Relaxed structures from a DFT study of the aqueous cleavage of the Ge-Si bond of GeH(SiH3)2-SiH3 (a cluster model of SiGe) by HF; 3 further explicit waters

They can include metastable forms and fragments. Learned potentials proposed many of the starting structures.

The reactants' complex (1 F, 1 Ge, 17 H, 3 O and 3 Si atoms, singlet), relaxed in B3LYP-D4 in a continuum of water:
25
pbc="F F F"
Si 1.545 -2.435 0.179
Ge -0.325 -1.705 1.48
Si 0.429 -0.288 3.253
Si -2.047 -0.603 0.239
F -1.171 1.342 -3.306
O 0.377 -0.144 -2.203
O -0.603 3.351 -1.439
O 1.363 1.655 -0.498
H 1.105 -3.12 -1.064
H 2.423 -1.294 -0.18
H 2.343 -3.398 0.984
H -0.956 -2.966 2.119
H 1.447 -0.972 4.093
H 1.048 0.936 2.674
H -0.701 0.13 4.124
H -3.274 -0.546 1.078
H -1.654 0.786 -0.1
H -2.371 -1.339 -1.01
H -0.514 0.684 -2.874
H 1.077 -0.47 -2.789
H 0.828 0.445 -1.532
H -0.925 2.734 -2.128
H -1.349 3.444 -0.826
H 0.676 2.332 -0.714
H 1.227 1.441 0.438

The products' complex (1 F, 1 Ge, 17 H, 3 O and 3 Si atoms, singlet), relaxed in B3LYP-D4 in a continuum of water:
25
pbc="F F F"
Si 0.055 -0.066 2.231
Ge 0.716 -1.685 0.597
Si 0.352 -1.387 -1.75
Si 2.964 1.687 -0.282
F 2.572 -1.525 0.685
O -1.87 -1.978 0.42
O -1.48 2.254 -0.979
O -3.228 0.345 0.021
H -0.831 -0.705 3.238
H -0.671 1.056 1.59
H 1.258 0.471 2.918
H 0.584 -3.145 1.075
H -0.624 -0.3 -1.994
H 1.635 -1.044 -2.416
H -0.169 -2.649 -2.335
H 3.708 0.817 -1.222
H 3.499 1.536 1.091
H 3.103 3.103 -0.709
H -2.392 -1.144 0.285
H -0.643 2.125 -0.503
H -2.233 -2.382 1.222
H -2.622 1.027 -0.358
H -1.267 2.016 -1.896
H -3.937 0.247 -0.632
H 1.524 1.327 -0.299
